Relaxed structures: Ca3WN3

In Ca3WN3, one N atom in 12 was replaced by C, O or P. All runs used one cell of 28 atoms, in which the atoms and the lattice relaxed.

Ca3WN3 (P63/m), relaxed in r2SCAN:
{"group": "P6_3/m", "cell": {"a": 7.575, "c": 5.001}, "sites": [["Ca", "6h", 0.1031, 0.3423, 0.25], ["N", "6h", 0.1186, 0.4004, 0.75], ["W", "2d", "1/3", "2/3", 0.75]]}

Ca3WN3 (P63/m), relaxed in HSE06:
{"group": "P6_3/m", "cell": {"a": 7.602, "c": 5.0}, "sites": [["Ca", "6h", 0.1041, 0.3399, 0.25], ["N", "6h", 0.1216, 0.402, 0.75], ["W", "2d", "1/3", "2/3", 0.75]]}

C substituting for N in Ca3WN3 (P63/m), 1 in 12, relaxed in r2SCAN:
28
Lattice="7.5959 0.0484 0 -3.7562 6.5095 0 0 0 10.0453" pbc="T T T"
Ca 2.345 0.682 1.256
Ca 5.872 1.735 1.256
N 0.629 2.521 1.256
W 0.09 4.323 1.256
Ca 3.267 4.291 1.256
C -1.781 4.622 1.256
N 1.254 5.813 1.256
N 2.604 0.809 3.796
N 5.624 1.866 3.803
Ca 0.528 2.225 3.765
W 3.806 2.221 3.787
N 3.197 3.971 3.783
Ca -2.058 4.928 3.761
Ca 1.561 5.879 3.761
Ca 2.22 0.675 6.278
Ca 5.93 1.598 6.278
N 0.643 2.601 6.278
W 0.028 4.344 6.278
Ca 3.316 4.375 6.278
N -1.794 4.66 6.278
N 1.214 5.77 6.278
N 2.604 0.809 8.76
N 5.624 1.866 8.754
Ca 0.528 2.225 8.792
W 3.806 2.221 8.77
N 3.197 3.971 8.773
Ca -2.058 4.928 8.796
Ca 1.561 5.879 8.796

C substituting for N in Ca3WN3 (P63/m), 1 in 12, relaxed in PBEsol:
28
Lattice="7.4729 0.0424 0 -3.6997 6.3929 0 0 0 10.0795" pbc="T T T"
Ca 2.331 0.69 1.26
Ca 5.742 1.707 1.26
N 0.594 2.423 1.26
W 0.088 4.241 1.26
Ca 3.21 4.186 1.26
C -1.781 4.571 1.26
N 1.265 5.724 1.26
N 2.531 0.769 3.807
N 5.568 1.804 3.811
Ca 0.523 2.222 3.781
W 3.745 2.182 3.793
N 3.143 3.942 3.795
Ca -1.988 4.812 3.775
Ca 1.489 5.756 3.778
Ca 2.25 0.676 6.3
Ca 5.784 1.62 6.3
N 0.649 2.516 6.3
Ca 3.239 4.231 6.3
W 0.026 4.264 6.3
N -1.806 4.572 6.3
N 1.214 5.699 6.3
N 2.531 0.769 8.792
N 5.568 1.804 8.789
Ca 0.523 2.222 8.818
W 3.745 2.182 8.806
N 3.143 3.942 8.804
Ca -1.988 4.812 8.824
Ca 1.489 5.756 8.821

C substituting for N in Ca3WN3 (P63/m), 1 in 12, relaxed in HSE06:
28
Lattice="7.6209 0.0408 0 -3.7752 6.5287 0 0 0 10.0406" pbc="T T T"
Ca 2.33 0.67 1.255
Ca 5.899 1.742 1.255
N 0.654 2.552 1.255
W 0.09 4.335 1.255
Ca 3.279 4.315 1.255
C -1.78 4.607 1.255
N 1.242 5.822 1.255
N 2.617 0.814 3.798
N 5.625 1.876 3.807
Ca 0.525 2.217 3.758
W 3.812 2.221 3.787
N 3.199 3.96 3.785
Ca -2.077 4.943 3.752
Ca 1.581 5.898 3.754
Ca 2.2 0.671 6.275
Ca 5.956 1.585 6.275
N 0.633 2.618 6.275
W 0.025 4.356 6.275
Ca 3.329 4.398 6.275
N -1.789 4.672 6.275
N 1.21 5.772 6.275
N 5.625 1.876 8.744
N 2.617 0.814 8.753
Ca 0.525 2.217 8.792
W 3.812 2.221 8.764
N 3.199 3.96 8.766
Ca -2.077 4.943 8.798
Ca 1.581 5.898 8.796

O substituting for N in Ca3WN3 (P63/m), 1 in 12, relaxed in r2SCAN:
28
Lattice="7.5458 0.006 0 -3.7677 6.5314 0 0 0 10.2249" pbc="T T T"
Ca 1.984 1.146 1.278
Ca 5.568 1.143 1.278
N -0.002 2.483 1.278
W 0.048 4.33 1.278
Ca 3.784 4.251 1.278
N 1.625 5.29 1.278
O -1.778 5.388 1.278
N 2.158 1.247 3.791
N 5.407 1.236 3.819
W 3.785 2.176 3.831
Ca -0.002 2.312 3.836
N 3.783 4.049 3.791
Ca -1.78 5.388 3.763
Ca 1.774 5.376 3.836
Ca 1.999 1.136 6.391
Ca 5.575 1.139 6.391
N 0.012 2.477 6.391
Ca 3.799 4.244 6.391
W 0.007 4.353 6.391
N -1.614 5.293 6.391
N 1.638 5.281 6.391
Ca -0.002 2.312 8.945
Ca 1.774 5.376 8.945
N 2.158 1.247 8.99
N 5.407 1.236 8.962
W 3.785 2.176 8.95
N 3.783 4.049 8.991
Ca -1.78 5.388 9.018

O substituting for N in Ca3WN3 (P63/m), 1 in 12, relaxed in HSE06:
28
Lattice="7.5328 0.011 0 -3.7569 6.5293 0 0 0 10.2794" pbc="T T T"
Ca 5.562 1.147 1.285
Ca 1.992 1.152 1.285
N 0.004 2.49 1.285
Ca 3.778 4.237 1.285
W 0.056 4.329 1.285
N 1.625 5.29 1.285
O -1.799 5.401 1.285
N 5.395 1.244 3.818
N 2.163 1.254 3.793
N 3.775 4.039 3.792
Ca -1.774 5.386 3.756
W 3.781 2.177 3.856
Ca 0.001 2.317 3.854
Ca 1.775 5.38 3.854
Ca 1.995 1.128 6.425
Ca 5.573 1.141 6.425
N 0.017 2.49 6.425
Ca 3.8 4.243 6.425
W 0.007 4.356 6.425
N -1.608 5.289 6.425
N 1.629 5.278 6.425
N 5.395 1.244 9.031
W 3.781 2.177 8.993
Ca 0.001 2.317 8.995
Ca 1.775 5.38 8.995
N 2.163 1.254 9.056
N 3.775 4.039 9.057
Ca -1.774 5.386 9.094

P substituting for N in Ca3WN3 (P63/m), 1 in 12, relaxed in r2SCAN:
28
Lattice="7.695 0.0453 0 -3.809 6.4954 0 0 0 10.2523" pbc="T T T"
Ca 2.45 0.802 1.282
Ca 5.962 1.696 1.282
N 0.703 2.527 1.282
Ca 3.117 4.064 1.282
W 0.214 4.323 1.282
P -2.086 4.707 1.282
N 1.376 5.785 1.282
N 2.597 0.853 3.947
N 5.699 1.8 3.903
W 3.865 2.202 3.865
Ca 0.531 2.268 3.878
Ca 1.603 5.818 3.869
N 3.26 3.947 3.989
Ca -2.108 4.952 3.996
Ca 2.265 0.728 6.408
Ca 6 1.582 6.408
N 0.663 2.602 6.408
W 0.047 4.34 6.408
Ca 3.342 4.337 6.408
N -1.781 4.642 6.408
N 1.239 5.758 6.408
N 3.26 3.947 8.826
Ca -2.108 4.952 8.819
N 2.597 0.853 8.868
N 5.699 1.8 8.913
Ca 0.531 2.268 8.938
Ca 1.603 5.818 8.946
W 3.865 2.202 8.95

P substituting for N in Ca3WN3 (P63/m), 1 in 12, relaxed in PBEsol:
28
Lattice="7.601 0.0705 0 -3.7407 6.3954 0 0 0 10.1971" pbc="T T T"
Ca 2.487 0.765 1.275
Ca 5.907 1.687 1.275
N 0.738 2.474 1.275
Ca 3.041 4.016 1.275
W 0.191 4.253 1.275
P -2.084 4.589 1.275
N 1.286 5.771 1.275
Ca 0.56 2.245 3.836
W 3.837 2.2 3.837
Ca 1.541 5.761 3.833
N 2.607 0.809 3.924
N 5.676 1.828 3.893
N 3.196 3.936 3.965
Ca -2.052 4.85 3.964
Ca 2.322 0.728 6.373
Ca 5.917 1.625 6.373
N 0.674 2.531 6.373
W 0.061 4.276 6.373
Ca 3.3 4.268 6.373
N -1.771 4.58 6.373
N 1.249 5.704 6.373
N 2.607 0.809 8.822
N 3.196 3.936 8.781
Ca -2.052 4.85 8.782
N 5.676 1.828 8.854
Ca 0.56 2.245 8.91
W 3.837 2.2 8.91
Ca 1.541 5.761 8.913

P substituting for N in Ca3WN3 (P63/m), 1 in 12, relaxed in HSE06:
28
Lattice="7.7378 0.0241 0 -3.8482 6.5076 0 0 0 10.2735" pbc="T T T"
Ca 2.423 0.805 1.284
Ca 5.977 1.703 1.284
N 0.694 2.534 1.284
Ca 3.158 4.071 1.284
W 0.23 4.328 1.284
P -2.104 4.73 1.284
N 1.419 5.756 1.284
N 5.69 1.775 3.91
W 3.867 2.189 3.876
Ca 0.514 2.264 3.894
Ca 1.617 5.805 3.883
N 2.586 0.868 3.964
N 3.283 3.927 4.015
Ca -2.101 4.939 3.989
Ca 2.219 0.718 6.421
Ca 6.026 1.555 6.421
N 0.653 2.616 6.421
W 0.038 4.344 6.421
Ca 3.368 4.361 6.421
N -1.784 4.633 6.421
N 1.224 5.755 6.421
N 3.283 3.927 8.827
N 2.586 0.868 8.878
N 5.69 1.775 8.932
Ca 0.514 2.264 8.948
Ca -2.101 4.939 8.853
W 3.867 2.189 8.966
Ca 1.617 5.805 8.959
